Relaxed structures: I-42d MgSiAs2(001) on C2/m Ga2O3(100)

1 cell of MgSiAs2(001) on 2 of Ga2O3(100), with [100] along [001]; the film is strained by +3.0% and −1.6% in the plane and −0.8% along its normal. The learned potential PET-MAD placed the film on the substrate, for up to three pairs of terminations. DFT then relaxed up to 6 Å on each side of the interface, with the rest of the substrate held and the rest of the film rigid, and the same atoms of each slab alone.

The strained slab of I-42d MgSiAs2(001) alone (18 As, 9 Mg and 9 Si atoms), relaxed in r2SCAN+rVV10:
36
Lattice="0 5.807 0 -6.0793 0 0 0 0 38.4" pbc="T T F"
As -2.725 4.144 7.181
Mg -0.671 4.833 8.525
Si -3.097 2.764 8.824
As -1.838 1.062 9.888
As -5.001 3.521 9.958
Mg -3.44 5.237 11.21
Si -0.381 2.26 11.322
As -5.158 0.83 12.63
As -1.692 3.762 12.581
Mg -3.424 2.29 13.915
Si -0.385 5.194 13.936
As -1.904 0.637 15.251
As -4.944 3.943 15.25
Mg -0.384 2.29 16.586
Si -3.424 5.193 16.565
As -4.712 0.838 17.896
As -2.137 3.742 17.895
Si -3.424 2.291 19.226
Mg -0.385 5.193 19.205
As -1.905 1.04 20.54
As -4.944 3.541 20.541
Si -0.385 2.29 21.855
Mg -3.424 5.193 21.876
As -5.176 0.838 23.185
As -1.672 3.742 23.186
Mg -3.424 2.29 24.495
Si -0.385 5.194 24.516
As -1.904 0.647 25.8
As -4.973 3.916 25.856
Si -3.399 5.189 27.09
Mg -0.461 2.287 27.237
As -4.705 0.815 28.424
As -2.156 3.828 28.589
Si -3.939 2.651 29.613
Mg -0.05 4.988 29.874
As -5.316 3.01 31.275
